Relaxed structures: Pm-3m MgPd(110) on P-6m2 WC(11-20)

5 cells of MgPd(110) on 5 of WC(11-20), with [1-1-2] along [1-10-2]; the film is strained by +4.9% and −2.6% in the plane and +0.4% along its normal. The learned potential PET-MAD placed the film on the substrate, for up to three pairs of terminations. DFT then relaxed up to 6 Å on each side of the interface, with the rest of the substrate held and the rest of the film rigid, and the same atoms of each slab alone.

The interface (40 C, 30 Mg, 30 Pd and 40 W atoms), relaxed in r2SCAN+rVV10:
140
Lattice="-5.6658 5.0315 0 -8.4986 -5.0315 0 0 0 38.4" pbc="T T F"
W -8.499 -2.609 7.533
W -5.666 -2.609 7.533
W -8.499 2.423 7.533
W -5.666 2.423 7.533
W -2.833 2.423 7.533
C -7.081 -4.07 7.565
C -9.914 0.961 7.565
C -7.081 0.961 7.565
C -4.248 0.961 7.565
C -1.415 0.961 7.565
W -8.498 -5.025 8.829
W -11.331 0.006 8.829
W -8.498 0.006 8.829
W -5.665 0.006 8.829
W -2.832 0.006 8.829
C -9.916 -1.667 8.861
C -7.083 -1.667 8.861
C -4.25 -1.667 8.861
C -7.083 3.365 8.861
C -4.25 3.365 8.861
W -11.331 -2.506 10.331
W -8.499 -2.506 10.331
W -5.666 -2.506 10.331
C -12.75 0.836 10.331
C -9.917 0.836 10.331
C -7.084 0.836 10.331
C -4.251 0.836 10.331
C -1.418 0.836 10.331
W -8.499 2.526 10.331
W -5.666 2.526 10.331
C -9.917 -1.681 11.78
C -7.084 -1.681 11.78
C -4.251 -1.681 11.78
W -11.33 0 11.775
W -8.498 0 11.775
W -5.665 0 11.775
W -2.832 0 11.775
W 0.001 0 11.775
C -7.084 3.351 11.78
C -4.251 3.351 11.78
C -7.082 -4.188 13.218
W -8.499 -2.516 13.233
W -5.666 -2.513 13.236
C -9.913 0.845 13.223
C -7.082 0.843 13.228
C -4.252 0.841 13.228
C -1.416 0.84 13.224
W -8.5 2.518 13.237
W -5.668 2.514 13.241
W -2.835 2.514 13.235
C -9.913 -1.679 14.677
C -7.081 -1.679 14.684
C -4.251 -1.676 14.696
W -11.334 0.004 14.659
W -8.5 0.006 14.672
W -5.664 0.002 14.68
W -2.834 0.003 14.673
W 0 0.001 14.667
C -4.25 3.348 14.686
C -7.085 3.352 14.695
C -7.074 -4.176 16.09
W -8.501 -2.508 16.149
C -7.089 0.845 16.148
C -1.421 0.849 16.129
C -9.925 0.878 16.117
W -5.674 -2.503 16.163
C -4.241 0.848 16.151
W -8.501 2.532 16.163
W -5.667 2.503 16.178
W -2.834 2.515 16.157
C -7.098 -1.555 17.449
C -9.919 -1.537 17.398
C -4.217 -1.549 17.511
W -11.335 -0.048 17.487
W -8.553 -0.029 17.522
W -5.666 -0.024 17.532
C -7.079 3.468 17.51
C -4.26 3.463 17.506
W -5.64 4.995 17.494
W -2.806 -0.007 17.551
Pd -7.145 -2.945 18.971
Pd -8.444 2.53 19.029
Mg -5.811 2.205 19.418
Mg -9.934 -2.171 19.553
Pd -12.548 -0.901 19.766
Pd -7.385 0 19.828
Mg -4.978 -1.247 19.934
Mg -10.329 0.861 19.929
Pd -3.517 0.98 19.881
Mg -1.039 -0.061 20.015
Mg -7.576 -1.609 21.883
Mg -8.124 1.521 21.873
Pd -10.128 -0.62 22.02
Mg -12.718 0.497 21.955
Pd -5.565 0.491 22.006
Mg -3.633 2.55 21.988
Pd -6.148 3.436 22.018
Pd -9.643 -3.507 22.051
Pd -5.033 -2.614 22.125
Mg -3.056 -0.562 22.062
Pd -7.293 -3.063 24.202
Pd -12.373 -1.037 24.246
Mg -5.308 -1.029 24.223
Pd -7.851 -0.041 24.169
Mg -0.767 -0.047 24.21
Mg -10.393 0.938 24.242
Pd -3.322 0.994 24.241
Mg -5.873 1.96 24.229
Pd -8.403 2.954 24.222
Mg -9.814 -2.049 24.262
Pd -9.531 -3.559 26.452
Pd -4.998 -2.553 26.452
Mg -7.548 -1.547 26.452
Pd -10.097 -0.541 26.452
Mg -3.015 -0.541 26.452
Mg -12.647 0.466 26.452
Pd -5.565 0.466 26.452
Mg -8.114 1.472 26.452
Mg -3.582 2.478 26.452
Pd -6.131 3.485 26.452
Mg -9.816 -2.049 28.649
Mg -5.283 -1.043 28.649
Mg -0.751 -0.037 28.649
Mg -10.383 0.97 28.649
Mg -5.85 1.976 28.649
Pd -7.27 -3.058 28.674
Pd -12.369 -1.045 28.674
Pd -7.836 -0.039 28.674
Pd -3.304 0.968 28.674
Pd -8.403 2.98 28.674
Pd -9.535 -3.558 30.758
Pd -5.003 -2.552 30.758
Pd -10.102 -0.54 30.758
Pd -5.569 0.467 30.758
Pd -6.136 3.485 30.758
Mg -7.551 -1.544 30.933
Mg -3.018 -0.538 30.933
Mg -12.65 0.469 30.933
Mg -8.117 1.475 30.933
Mg -3.585 2.481 30.933

The strained slab of Pm-3m MgPd(110) alone (30 Mg and 30 Pd atoms), relaxed in r2SCAN+rVV10:
60
Lattice="-5.6658 5.0315 0 -8.4986 -5.0315 0 0 0 25.6" pbc="T T F"
Mg -9.84 -2.063 7.119
Mg -5.308 -1.057 7.119
Mg -0.775 -0.05 7.119
Mg -10.406 0.956 7.119
Mg -5.874 1.962 7.119
Pd -7.29 -3.071 7.349
Pd -12.39 -1.056 7.349
Pd -7.857 -0.05 7.349
Pd -3.324 0.955 7.349
Pd -8.424 2.968 7.349
Pd -9.554 -3.573 9.409
Pd -5.022 -2.566 9.409
Pd -10.121 -0.554 9.409
Pd -5.588 0.453 9.409
Pd -6.155 3.472 9.409
Mg -7.571 -1.56 9.461
Mg -3.038 -0.554 9.462
Mg -12.67 0.453 9.463
Mg -8.138 1.459 9.462
Mg -3.605 2.465 9.462
Pd -7.286 -3.069 11.692
Mg -9.836 -2.063 11.651
Pd -12.385 -1.057 11.692
Mg -5.304 -1.057 11.651
Pd -7.853 -0.051 11.692
Mg -0.771 -0.05 11.651
Mg -10.403 0.956 11.651
Pd -3.321 0.956 11.692
Mg -5.87 1.962 11.651
Pd -8.42 2.969 11.692
Pd -9.552 -3.572 13.909
Pd -5.02 -2.566 13.909
Mg -7.569 -1.56 13.909
Pd -10.119 -0.554 13.909
Mg -3.037 -0.554 13.909
Mg -12.669 0.453 13.909
Pd -5.586 0.453 13.909
Mg -8.136 1.459 13.909
Mg -3.603 2.465 13.909
Pd -6.153 3.472 13.909
Pd -7.291 -3.071 16.131
Mg -9.838 -2.062 16.107
Pd -12.39 -1.058 16.131
Mg -5.305 -1.056 16.107
Pd -7.858 -0.052 16.131
Mg -0.772 -0.05 16.107
Mg -10.404 0.957 16.107
Pd -3.325 0.955 16.131
Mg -5.872 1.963 16.107
Pd -8.424 2.967 16.131
Pd -9.557 -3.572 18.215
Pd -5.024 -2.565 18.215
Pd -10.124 -0.553 18.215
Pd -5.591 0.454 18.215
Pd -6.158 3.472 18.215
Mg -7.572 -1.557 18.391
Mg -3.04 -0.551 18.391
Mg -12.671 0.456 18.391
Mg -8.139 1.462 18.391
Mg -3.606 2.468 18.391
